Relaxed point defects in ZnGeO3 (R-3)

Each is one defect in a periodic cell, named by the atoms that it adds and removes. Nearby atoms may have rearranged, and its site needn't be the most stable one. Unless it was free, the lattice is the bulk crystal's, which may come from another functional.

O in place of one Zn atom (Ge16O49Zn15, charge -4), loosely relaxed in r2SCAN:
80
Lattice="-4.9664 -8.602 0 -9.9327 0 0 -4.9664 -2.8673 -9.2344" pbc="T T T"
Zn -12.314 -4.267 -8.919
Zn -7.494 -4.31 -8.864
Zn -14.924 -8.609 -8.811
Zn -9.908 -8.536 -8.801
O -11.77 -8.649 -8.066
O -14.01 -6.966 -8.075
O -14.175 -4.332 -8.066
O -6.598 -2.69 -8.052
O -13.96 -10.151 -8.045
O -8.986 -10.102 -8.015
O -16.728 -8.628 -7.979
O -9.056 -6.95 -7.968
O -11.406 -5.854 -7.995
O -6.474 -5.843 -8.049
O -11.656 -2.604 -7.898
O -9.073 -4.381 -7.698
Ge -12.387 -7.156 -7.107
Ge -7.429 -7.131 -7.064
Ge -9.98 -2.87 -7.129
Ge -4.967 -2.845 -7.052
Ge -12.443 -10.028 -6.871
Ge -14.863 -5.713 -6.897
Ge -17.406 -9.985 -6.754
Ge -9.927 -5.734 -6.739
O -10.855 -10.191 -5.974
O -13.098 -8.514 -5.96
O -5.601 -4.27 -5.999
O -15.767 -10.188 -5.861
O -8.112 -8.486 -5.868
O -10.885 -7.1 -5.874
O -15.812 -7.032 -5.947
O -13.256 -5.907 -5.926
O -10.689 -4.235 -5.861
O -13.425 -2.676 -5.896
O -8.48 -2.671 -5.904
O -8.282 -5.947 -5.783
Zn -7.393 -4.251 -5.291
Zn -14.9 -8.587 -5.107
Zn -12.621 -4.202 -5.02
Zn -9.94 -8.811 -4.938
Zn -12.362 -7.146 -4.205
Zn -9.896 -2.979 -4.229
Zn -7.562 -7.266 -4.11
O -7.148 -3.209 -3.692
O -8.83 -9.651 -3.481
O -11.474 -8.706 -3.464
O -9.064 -1.291 -3.479
O -6.352 -8.712 -3.421
O -14.17 -7.251 -3.407
O -6.591 -5.711 -3.368
O -3.954 -4.477 -3.36
O -11.711 -2.977 -3.392
O -9.325 -7.289 -3.304
O -11.588 -5.587 -3.335
O -9.097 -4.551 -3.345
Ge -7.374 -1.622 -2.773
Ge -4.944 -5.757 -2.493
Ge -2.408 -1.438 -2.533
Ge -9.987 -5.84 -2.421
Ge -7.484 -4.397 -2.301
O -5.688 -1.987 -2.325
Ge -14.785 -8.646 -2.221
Ge -12.437 -4.319 -2.169
Ge -9.935 -8.843 -2.016
O -13.154 -8.872 -1.352
O -8.043 -2.853 -1.354
O -5.523 -7.172 -1.276
O -5.853 -4.572 -1.288
O -3.102 -2.796 -1.27
O -10.803 -1.368 -1.334
O -8.143 -8.815 -1.248
O -10.625 -7.125 -1.231
O -8.417 -5.662 -1.242
O -13.387 -5.64 -1.201
O -10.811 -4.516 -1.215
Zn -5.061 -2.805 -0.658
Zn -9.849 -2.901 -0.569
Zn -12.436 -7.238 -0.455
Zn -7.359 -7.17 -0.549
O -5.503 -0.868 -0.327

O in place of one Zn atom (Ge16O49Zn15, charge -3, atomic moments summing to 0.9 μB), loosely relaxed in r2SCAN:
80
Lattice="-4.9664 -8.602 0 -9.9327 0 0 -4.9664 -2.8673 -9.2344" pbc="T T T"
Zn -12.386 -4.286 -8.851
Zn -14.905 -8.61 -8.812
Zn -9.904 -8.578 -8.807
Zn -7.477 -4.3 -8.839
O -11.763 -8.655 -8.058
O -14.008 -6.978 -8.056
O -6.47 -5.85 -8.054
O -14.201 -4.345 -8.065
O -6.588 -2.691 -8.052
O -13.949 -10.155 -8.026
O -8.962 -10.134 -8.037
O -16.72 -8.638 -8.002
O -9.067 -6.951 -7.992
O -11.409 -5.85 -7.998
O -11.584 -2.63 -7.937
O -9.183 -4.368 -7.827
Ge -12.383 -7.166 -7.1
Ge -7.433 -7.14 -7.088
Ge -9.954 -2.86 -7.059
Ge -4.958 -2.855 -7.046
Ge -12.427 -10.036 -6.865
Ge -14.865 -5.726 -6.88
Ge -17.386 -10 -6.798
Ge -9.927 -5.723 -6.739
O -10.835 -10.198 -5.974
O -5.587 -4.276 -5.985
O -15.759 -10.187 -5.863
O -13.072 -8.527 -5.932
O -8.105 -8.497 -5.897
O -10.876 -7.098 -5.873
O -15.828 -7.04 -5.942
O -13.249 -5.913 -5.924
O -13.389 -2.691 -5.926
O -8.444 -2.714 -5.902
O -8.274 -5.917 -5.834
O -10.663 -4.233 -5.843
Zn -7.345 -4.26 -5.198
Zn -14.889 -8.582 -5.111
Zn -9.915 -8.793 -5.001
Zn -12.626 -4.214 -5.011
Zn -12.351 -7.164 -4.19
Zn -9.917 -2.966 -4.194
Zn -7.525 -7.233 -4.147
O -7.068 -3.143 -3.627
O -8.9 -9.679 -3.472
O -9.081 -1.288 -3.474
O -11.443 -8.734 -3.398
O -6.395 -8.715 -3.424
O -14.179 -7.259 -3.417
O -9.307 -7.257 -3.351
O -6.583 -5.671 -3.389
O -11.573 -5.581 -3.35
O -9.05 -4.519 -3.363
O -3.953 -4.471 -3.357
O -11.732 -2.965 -3.387
Ge -7.425 -1.596 -2.681
Ge -4.941 -5.755 -2.498
Ge -2.444 -1.439 -2.525
Ge -9.964 -5.801 -2.442
Ge -7.458 -4.373 -2.272
Ge -14.828 -8.639 -2.23
Ge -12.437 -4.32 -2.171
O -5.708 -2.034 -2.164
Ge -9.916 -8.742 -2.124
O -13.187 -8.876 -1.36
O -8.202 -8.808 -1.253
O -5.548 -7.166 -1.29
O -10.59 -7.106 -1.256
O -8.412 -5.65 -1.254
O -5.846 -4.586 -1.274
O -8.069 -2.849 -1.32
O -3.106 -2.797 -1.258
O -10.84 -1.351 -1.327
O -13.379 -5.653 -1.213
O -10.803 -4.505 -1.234
Zn -9.889 -2.885 -0.55
Zn -12.409 -7.246 -0.5
Zn -7.382 -7.172 -0.542
Zn -4.997 -2.883 -0.519
O -5.682 -0.884 -0.534

O in place of one Ge atom (Ge15O49Zn16, charge +4), loosely relaxed in r2SCAN:
80
Lattice="-4.9664 -8.602 0 -9.9327 0 0 -4.9664 -2.8673 -9.2344" pbc="T T T"
Zn -10.018 -8.562 -8.853
Zn -12.296 -4.257 -8.87
Zn -14.939 -8.555 -8.749
Zn -7.435 -4.303 -8.749
O -9.026 -10.383 -8.086
O -14.245 -4.071 -8.053
O -6.752 -2.56 -8.118
O -13.921 -10.112 -7.994
O -16.817 -8.746 -7.994
O -11.772 -8.615 -7.956
O -9.118 -7.012 -7.996
O -14.098 -6.841 -7.995
O -11.46 -5.805 -7.987
O -9.267 -4.366 -7.988
O -6.474 -5.83 -7.933
O -11.556 -2.679 -7.929
O -4.786 -2.865 -7.6
Ge -7.506 -7.217 -7.081
Ge -12.45 -7.103 -7.084
Ge -9.883 -2.862 -7.063
Ge -9.949 -5.728 -6.792
Ge -17.336 -10.104 -6.653
Ge -12.348 -9.997 -6.725
Ge -15 -5.746 -6.641
O -8.174 -8.603 -5.893
O -13.097 -8.477 -5.877
O -8.33 -5.962 -5.876
O -13.322 -5.845 -5.883
O -8.378 -2.738 -5.868
O -15.683 -10.211 -5.841
O -15.933 -7.143 -5.848
O -10.959 -6.996 -5.846
O -10.544 -4.217 -5.842
O -10.825 -10.067 -5.698
O -5.725 -4.335 -5.689
O -13.23 -2.779 -5.659
Zn -14.871 -8.605 -5.015
Zn -9.963 -8.498 -5.013
Zn -12.332 -4.35 -4.991
Zn -7.535 -4.35 -5.027
Zn -4.951 -2.866 -4.472
Zn -12.435 -7.183 -4.161
Zn -9.923 -2.848 -4.165
Zn -7.402 -7.194 -4.133
O -11.429 -8.709 -3.369
O -9.265 -7.276 -3.425
O -14.252 -7.235 -3.369
O -11.574 -5.551 -3.377
O -8.941 -4.419 -3.399
O -3.992 -4.384 -3.369
O -6.756 -2.948 -3.385
O -4.122 -1.325 -3.359
O -9.068 -1.24 -3.377
O -6.46 -8.747 -3.345
O -6.603 -5.577 -3.338
O -11.703 -2.954 -3.31
Ge -9.92 -5.76 -2.479
Ge -4.956 -5.724 -2.471
Ge -7.437 -1.452 -2.491
Ge -2.474 -1.461 -2.441
Ge -9.924 -8.643 -2.165
Ge -7.427 -4.303 -2.155
Ge -14.888 -8.606 -2.137
Ge -12.421 -4.306 -2.128
O -13.23 -8.779 -1.267
O -8.297 -8.808 -1.278
O -10.547 -7.125 -1.286
O -8.421 -5.628 -1.264
O -8.104 -2.8 -1.259
O -5.624 -7.096 -1.229
O -13.403 -5.631 -1.238
O -10.784 -4.553 -1.233
O -5.812 -4.485 -1.245
O -3.094 -2.81 -1.203
O -10.878 -1.334 -1.2
O -5.943 -1.334 -1.246
Zn -12.346 -7.153 -0.526
Zn -9.938 -2.934 -0.509
Zn -4.932 -2.873 -0.494
Zn -7.494 -7.169 -0.449
